Relaxed structures: Ta3NbRh4In2

Biaxial strain was applied to Ta3NbRh4In2 in the (010) plane. Positive strain is tensile. Indices refer to the conventional cell of the ordered crystal (Amm2). On the tetragonal axes of the simpler crystal in which Nb and Ta aren't told apart, (010) is of the type {110}. The atoms and the rest of the lattice relaxed, so that the only stress is the imposed one.

Ta3NbRh4In2 (Amm2), relaxed in HSE06:
{"group": "Amm2", "cell": {"a": 4.39, "b": 4.391, "c": 17.452}, "sites": [["In", "2a", 0, 0, 0.0006], ["In", "2b", 0.5, 0, 0.4998], ["Nb", "2a", 0, 0, 0.1971], ["Rh", "2a", 0, 0, 0.3896], ["Rh", "2a", 0, 0, 0.6098], ["Rh", "2b", 0.5, 0, 0.1101], ["Rh", "2b", 0.5, 0, 0.8895], ["Ta", "2a", 0, 0, 0.8041], ["Ta", "2b", 0.5, 0, 0.304], ["Ta", "2b", 0.5, 0, 0.6953]]}

Ta3NbRh4In2 (Amm2), -0.8% biaxial strain in the (010) plane, relaxed in r2SCAN:
{"group": "Amm2", "cell": {"a": 4.417, "b": 4.49, "c": 16.91}, "sites": [["In", "2a", 0, 0, 0.0005], ["In", "2b", 0.5, 0, 0.4998], ["Nb", "2a", 0, 0, 0.1975], ["Rh", "2a", 0, 0, 0.3906], ["Rh", "2a", 0, 0, 0.6088], ["Rh", "2b", 0.5, 0, 0.1104], ["Rh", "2b", 0.5, 0, 0.8891], ["Ta", "2a", 0, 0, 0.8039], ["Ta", "2b", 0.5, 0, 0.304], ["Ta", "2b", 0.5, 0, 0.6955]]}

Ta3NbRh4In2 (Amm2), -0.8% biaxial strain in the (010) plane, relaxed in PBEsol:
{"group": "Amm2", "cell": {"a": 4.435, "b": 4.508, "c": 16.477}, "sites": [["In", "2a", 0, 0, 0.0005], ["In", "2b", 0.5, 0, 0.4998], ["Nb", "2a", 0, 0, 0.1974], ["Rh", "2a", 0, 0, 0.391], ["Rh", "2a", 0, 0, 0.6088], ["Rh", "2b", 0.5, 0, 0.1103], ["Rh", "2b", 0.5, 0, 0.8894], ["Ta", "2a", 0, 0, 0.8037], ["Ta", "2b", 0.5, 0, 0.3037], ["Ta", "2b", 0.5, 0, 0.6955]]}

Ta3NbRh4In2 (Amm2), -0.8% biaxial strain in the (010) plane, relaxed in HSE06:
{"group": "Amm2", "cell": {"a": 4.356, "b": 4.424, "c": 17.299}, "sites": [["In", "2a", 0, 0, 0.0006], ["In", "2b", 0.5, 0, 0.4998], ["Nb", "2a", 0, 0, 0.1971], ["Rh", "2a", 0, 0, 0.3903], ["Rh", "2a", 0, 0, 0.609], ["Rh", "2b", 0.5, 0, 0.11], ["Rh", "2b", 0.5, 0, 0.8898], ["Ta", "2a", 0, 0, 0.8041], ["Ta", "2b", 0.5, 0, 0.304], ["Ta", "2b", 0.5, 0, 0.6953]]}

Ta3NbRh4In2 (Amm2), +0.8% biaxial strain in the (010) plane, relaxed in r2SCAN:
{"group": "Amm2", "cell": {"a": 4.489, "b": 4.421, "c": 17.183}, "sites": [["In", "2a", 0, 0, 0.9995], ["In", "2b", 0.5, 0, 0.5002], ["Nb", "2a", 0, 0, 0.8025], ["Rh", "2a", 0, 0, 0.3898], ["Rh", "2a", 0, 0, 0.6108], ["Rh", "2b", 0.5, 0, 0.1114], ["Rh", "2b", 0.5, 0, 0.8893], ["Ta", "2a", 0, 0, 0.1962], ["Ta", "2b", 0.5, 0, 0.3042], ["Ta", "2b", 0.5, 0, 0.6962]]}

Ta3NbRh4In2 (Amm2), +0.8% biaxial strain in the (010) plane, relaxed in PBEsol:
{"group": "Amm2", "cell": {"a": 4.506, "b": 4.437, "c": 16.743}, "sites": [["In", "2a", 0, 0, 0.9995], ["In", "2b", 0.5, 0, 0.5002], ["Nb", "2a", 0, 0, 0.8024], ["Rh", "2a", 0, 0, 0.3898], ["Rh", "2a", 0, 0, 0.6103], ["Rh", "2b", 0.5, 0, 0.1114], ["Rh", "2b", 0.5, 0, 0.8891], ["Ta", "2a", 0, 0, 0.1965], ["Ta", "2b", 0.5, 0, 0.3042], ["Ta", "2b", 0.5, 0, 0.6965]]}

Ta3NbRh4In2 (Amm2), +0.8% biaxial strain in the (010) plane, relaxed in HSE06:
{"group": "Amm2", "cell": {"a": 4.427, "b": 4.36, "c": 17.578}, "sites": [["In", "2a", 0, 0, 0.0007], ["In", "2b", 0.5, 0, 0.4998], ["Nb", "2a", 0, 0, 0.1972], ["Rh", "2a", 0, 0, 0.3891], ["Rh", "2a", 0, 0, 0.6105], ["Rh", "2b", 0.5, 0, 0.1101], ["Rh", "2b", 0.5, 0, 0.8893], ["Ta", "2a", 0, 0, 0.804], ["Ta", "2b", 0.5, 0, 0.3039], ["Ta", "2b", 0.5, 0, 0.6954]]}

Ta3NbRh4In2 (Amm2), +1.6% biaxial strain in the (010) plane, relaxed in r2SCAN:
{"group": "Amm2", "cell": {"a": 4.524, "b": 4.387, "c": 17.32}, "sites": [["In", "2a", 0, 0, 0.9995], ["In", "2b", 0.5, 0, 0.5002], ["Nb", "2a", 0, 0, 0.8024], ["Rh", "2a", 0, 0, 0.3891], ["Rh", "2a", 0, 0, 0.6114], ["Rh", "2b", 0.5, 0, 0.1115], ["Rh", "2b", 0.5, 0, 0.8893], ["Ta", "2a", 0, 0, 0.1963], ["Ta", "2b", 0.5, 0, 0.3041], ["Ta", "2b", 0.5, 0, 0.6963]]}

Ta3NbRh4In2 (Amm2), +1.6% biaxial strain in the (010) plane, relaxed in PBEsol:
{"group": "Amm2", "cell": {"a": 4.542, "b": 4.404, "c": 16.876}, "sites": [["In", "2a", 0, 0, 0.9995], ["In", "2b", 0.5, 0, 0.5002], ["Nb", "2a", 0, 0, 0.8023], ["Rh", "2a", 0, 0, 0.3891], ["Rh", "2a", 0, 0, 0.611], ["Rh", "2b", 0.5, 0, 0.1117], ["Rh", "2b", 0.5, 0, 0.889], ["Ta", "2a", 0, 0, 0.1966], ["Ta", "2b", 0.5, 0, 0.3041], ["Ta", "2b", 0.5, 0, 0.6966]]}

Ta3NbRh4In2 (Amm2), +1.6% biaxial strain in the (010) plane, relaxed in HSE06:
{"group": "Amm2", "cell": {"a": 4.462, "b": 4.327, "c": 17.718}, "sites": [["In", "2a", 0, 0, 0.9993], ["In", "2b", 0.5, 0, 0.5002], ["Nb", "2a", 0, 0, 0.8027], ["Rh", "2a", 0, 0, 0.3889], ["Rh", "2a", 0, 0, 0.6115], ["Rh", "2b", 0.5, 0, 0.1108], ["Rh", "2b", 0.5, 0, 0.8899], ["Ta", "2a", 0, 0, 0.1961], ["Ta", "2b", 0.5, 0, 0.3045], ["Ta", "2b", 0.5, 0, 0.6961]]}

Ta3NbRh4In2 (Amm2), +1.6% biaxial strain in the (010) plane, other dimensions held, relaxed in r2SCAN:
{"group": "Amm2", "cell": {"a": 4.524, "b": 4.454, "c": 17.32}, "sites": [["In", "2a", 0, 0, 0.9994], ["In", "2b", 0.5, 0, 0.5002], ["Nb", "2a", 0, 0, 0.8022], ["Rh", "2a", 0, 0, 0.3885], ["Rh", "2a", 0, 0, 0.6121], ["Rh", "2b", 0.5, 0, 0.1127], ["Rh", "2b", 0.5, 0, 0.888], ["Ta", "2a", 0, 0, 0.1964], ["Ta", "2b", 0.5, 0, 0.304], ["Ta", "2b", 0.5, 0, 0.6964]]}

Ta3NbRh4In2 (Amm2), +1.6% biaxial strain in the (010) plane, other dimensions held, relaxed in PBEsol:
{"group": "Amm2", "cell": {"a": 4.542, "b": 4.471, "c": 16.876}, "sites": [["In", "2a", 0, 0, 0.9994], ["In", "2b", 0.5, 0, 0.5002], ["Nb", "2a", 0, 0, 0.8022], ["Rh", "2a", 0, 0, 0.3885], ["Rh", "2a", 0, 0, 0.6116], ["Rh", "2b", 0.5, 0, 0.1127], ["Rh", "2b", 0.5, 0, 0.8879], ["Ta", "2a", 0, 0, 0.1967], ["Ta", "2b", 0.5, 0, 0.304], ["Ta", "2b", 0.5, 0, 0.6967]]}

Ta3NbRh4In2 (Amm2), +1.6% biaxial strain in the (010) plane, other dimensions held, relaxed in HSE06:
{"group": "Amm2", "cell": {"a": 4.462, "b": 4.392, "c": 17.718}, "sites": [["In", "2a", 0, 0, 0.0008], ["In", "2b", 0.5, 0, 0.4998], ["Nb", "2a", 0, 0, 0.1975], ["Rh", "2a", 0, 0, 0.3878], ["Rh", "2a", 0, 0, 0.6117], ["Rh", "2b", 0.5, 0, 0.1114], ["Rh", "2b", 0.5, 0, 0.8879], ["Ta", "2a", 0, 0, 0.8037], ["Ta", "2b", 0.5, 0, 0.3037], ["Ta", "2b", 0.5, 0, 0.6957]]}
